Relaxed structures from a DFT study of the reaction H2(g) + Br* → H* + HBr(g) (exchange with a surface group; the two bonds swap partners) at a surface Si atom on Br-covered Si(111)

They can include metastable forms and reference structures, such as a clean host or a free molecule. Learned potentials proposed many of the starting structures, and made any amorphous part.

A slab (Br9H9Si72), relaxed in r2SCAN+rVV10 with the first 27 atoms held:
90
Lattice="11.5311 0 0 -5.7655 9.9862 0 0 0 30" pbc="T T F"
H 0 0 6
H 3.844 0 6
H 7.687 0 6
H -1.922 3.329 6
H 1.922 3.329 6
H 5.765 3.329 6
H -3.844 6.657 6
H 0 6.657 6
H 3.844 6.657 6
Si 0 0 7.49
Si 3.844 0 7.49
Si 7.687 0 7.49
Si -1.922 3.329 7.49
Si 1.922 3.329 7.49
Si 5.765 3.329 7.49
Si -3.844 6.657 7.49
Si 0 6.657 7.49
Si 3.844 6.657 7.49
Si 0 2.219 8.275
Si 3.844 2.219 8.275
Si 7.687 2.219 8.275
Si -1.922 5.548 8.275
Si 1.922 5.548 8.275
Si 5.766 5.548 8.275
Si -3.844 8.877 8.275
Si 0 8.877 8.275
Si 3.844 8.877 8.275
Si 0 2.219 10.624
Si 3.844 2.219 10.624
Si 7.687 2.22 10.624
Si -1.922 5.549 10.625
Si 1.923 5.549 10.623
Si 5.766 5.549 10.624
Si -3.844 8.877 10.624
Si 0 8.877 10.625
Si 3.845 8.877 10.624
Si 1.923 1.11 11.409
Si 5.766 1.11 11.409
Si 9.61 1.11 11.41
Si 0.001 4.439 11.41
Si 3.845 4.438 11.41
Si 7.689 4.439 11.409
Si -1.921 7.767 11.41
Si 1.923 7.768 11.41
Si 5.766 7.767 11.41
Si 1.923 1.111 13.762
Si 5.767 1.11 13.762
Si 9.609 1.11 13.763
Si 0.001 4.439 13.764
Si 3.845 4.44 13.762
Si 7.688 4.439 13.762
Si -1.92 7.768 13.762
Si 1.923 7.768 13.762
Si 5.768 7.769 13.763
Si 0.002 0.001 14.549
Si 3.844 0.001 14.548
Si 7.689 0.001 14.548
Si -1.921 3.329 14.549
Si 1.923 3.329 14.548
Si 5.767 3.329 14.549
Si -3.842 6.658 14.549
Si 0.002 6.659 14.549
Si 3.846 6.657 14.548
Si 0.002 0 16.905
Si 3.845 0 16.905
Si 7.689 -0.001 16.905
Si -1.92 3.33 16.906
Si 1.923 3.328 16.905
Si 5.767 3.328 16.905
Si -3.842 6.657 16.906
Si 0.001 6.656 16.907
Si 3.846 6.657 16.904
Si 0.002 2.219 17.674
Si 3.846 2.22 17.675
Si 7.69 2.218 17.673
Si -1.92 5.548 17.676
Si 1.925 5.547 17.673
Si 5.768 5.547 17.673
Si -3.841 8.876 17.673
Si 0.002 8.876 17.674
Si 3.846 8.876 17.673
Br 0.003 2.219 19.901
Br 3.846 2.223 19.901
Br 7.69 2.222 19.899
Br -1.919 5.549 19.902
Br 1.925 5.549 19.899
Br 5.769 5.549 19.899
Br -3.842 8.878 19.899
Br 0 8.882 19.9
Br 3.844 8.876 19.9

A slab (Br9H11Si72), relaxed in r2SCAN+rVV10 with the first 27 atoms held:
92
Lattice="11.5311 0 0 -5.7655 9.9862 0 0 0 30" pbc="T T F"
H 0 0 6
H 3.844 0 6
H 7.687 0 6
H -1.922 3.329 6
H 1.922 3.329 6
H 5.765 3.329 6
H -3.844 6.657 6
H 0 6.657 6
H 3.844 6.657 6
Si 0 0 7.49
Si 3.844 0 7.49
Si 7.687 0 7.49
Si -1.922 3.329 7.49
Si 1.922 3.329 7.49
Si 5.765 3.329 7.49
Si -3.844 6.657 7.49
Si 0 6.657 7.49
Si 3.844 6.657 7.49
Si 0 2.219 8.275
Si 3.844 2.219 8.275
Si 7.687 2.219 8.275
Si -1.922 5.548 8.275
Si 1.922 5.548 8.275
Si 5.766 5.548 8.275
Si -3.844 8.877 8.275
Si 0 8.877 8.275
Si 3.844 8.877 8.275
Si 0 2.218 10.623
Si 3.844 2.22 10.625
Si 7.688 2.218 10.623
Si -1.921 5.544 10.623
Si 1.924 5.546 10.625
Si 5.765 5.547 10.625
Si -3.846 8.878 10.623
Si 0.004 8.878 10.623
Si 3.844 8.876 10.623
Si 1.922 1.111 11.411
Si 5.767 1.111 11.411
Si 9.61 1.108 11.408
Si 0.003 4.435 11.411
Si 3.845 4.437 11.417
Si 7.687 4.435 11.411
Si -1.921 7.766 11.393
Si 1.926 7.765 11.411
Si 5.764 7.766 11.411
Si -1.92 7.766 13.737
Si 1.922 1.112 13.764
Si 5.769 1.112 13.764
Si 9.611 1.108 13.76
Si 0.005 4.433 13.764
Si 3.845 4.437 13.773
Si 7.687 4.433 13.764
Si 1.928 7.765 13.764
Si 5.763 7.765 13.764
Si -1.92 3.326 14.548
Si -3.836 6.659 14.528
Si -0.003 6.658 14.528
Si -5.764 9.985 14.547
Si -1.92 9.978 14.528
Si 1.925 9.985 14.548
Si 1.926 3.328 14.568
Si 5.766 3.328 14.567
Si 3.846 6.654 14.568
Si -1.919 3.325 16.904
Si 1.924 3.327 16.931
Si 5.768 3.326 16.931
Si -3.826 6.664 16.877
Si -0.013 6.664 16.876
Si 3.846 6.655 16.932
Si -5.764 9.984 16.904
Si -1.92 9.966 16.876
Si 1.925 9.984 16.904
Si 0 2.215 17.678
Si 3.847 2.171 17.678
Si 7.694 2.215 17.677
Si -1.919 5.546 17.661
Si 1.885 5.569 17.678
Si 5.808 5.568 17.678
Si -3.84 8.874 17.661
Si 0.002 8.874 17.661
Si 3.847 8.878 17.678
H 3.846 4.44 18.491
H 3.854 4.426 19.239
Br 3.848 1.953 19.907
Br 0.004 2.217 19.904
Br 7.691 2.216 19.904
Br -1.916 5.543 19.884
Br 1.699 5.676 19.907
Br 5.998 5.676 19.907
Br -3.842 8.876 19.884
Br 0.005 8.874 19.884
Br 3.847 8.873 19.904

A slab (Br8H10Si72), relaxed in r2SCAN+rVV10 with the first 27 atoms held:
90
Lattice="11.5311 0 0 -5.7655 9.9862 0 0 0 30" pbc="T T F"
H 0 0 6
H 3.844 0 6
H 7.687 0 6
H -1.922 3.329 6
H 1.922 3.329 6
H 5.765 3.329 6
H -3.844 6.657 6
H 0 6.657 6
H 3.844 6.657 6
Si 0 0 7.49
Si 3.844 0 7.49
Si 7.687 0 7.49
Si -1.922 3.329 7.49
Si 1.922 3.329 7.49
Si 5.765 3.329 7.49
Si -3.844 6.657 7.49
Si 0 6.657 7.49
Si 3.844 6.657 7.49
Si 0 2.219 8.275
Si 3.844 2.219 8.275
Si 7.687 2.219 8.275
Si -1.922 5.548 8.275
Si 1.922 5.548 8.275
Si 5.766 5.548 8.275
Si -3.844 8.877 8.275
Si 0 8.877 8.275
Si 3.844 8.877 8.275
Si 0.001 2.217 10.623
Si 3.845 2.217 10.624
Si 7.688 2.219 10.625
Si -1.922 5.548 10.625
Si 1.923 5.548 10.622
Si 5.767 5.549 10.624
Si -3.843 8.876 10.625
Si -0.001 8.876 10.624
Si 3.846 8.875 10.624
Si 1.924 1.107 11.412
Si 5.766 1.109 11.408
Si 9.611 1.109 11.409
Si 0.001 4.437 11.406
Si 3.846 4.436 11.406
Si 7.689 4.438 11.409
Si -1.921 7.767 11.412
Si 1.923 7.767 11.406
Si 5.767 7.767 11.412
Si 1.924 1.11 13.766
Si 5.767 1.108 13.761
Si 9.611 1.107 13.762
Si 0.002 4.437 13.758
Si 3.845 4.438 13.757
Si 7.689 4.438 13.762
Si -1.919 7.767 13.765
Si 1.924 7.766 13.757
Si 5.769 7.767 13.766
Si -1.92 3.327 14.544
Si 1.923 3.329 14.545
Si 5.768 3.328 14.544
Si 0.004 6.655 14.544
Si 3.845 6.654 14.544
Si 1.924 9.984 14.543
Si 0.003 -0.001 14.554
Si 3.846 0 14.553
Si -3.841 6.656 14.554
Si 3.847 -0.001 16.914
Si -1.92 3.327 16.901
Si 1.924 3.342 16.898
Si 5.767 3.327 16.9
Si 0.014 6.647 16.897
Si 3.834 6.648 16.897
Si -3.841 6.654 16.915
Si -5.764 9.985 16.914
Si 1.924 9.984 16.9
Si 0.008 2.224 17.665
Si 3.841 2.225 17.666
Si 7.69 2.216 17.667
Si -1.91 5.547 17.665
Si 1.924 5.547 17.705
Si 5.76 5.547 17.664
Si -3.84 8.874 17.679
Si 0.006 8.866 17.665
Si 3.843 8.866 17.664
H 1.928 5.551 19.194
Br 7.693 2.217 19.894
Br 0.036 2.271 19.894
Br 3.818 2.272 19.895
Br -1.856 5.544 19.895
Br 5.715 5.547 19.892
Br 0.034 8.824 19.895
Br 3.815 8.818 19.893
Br -3.839 8.876 19.906
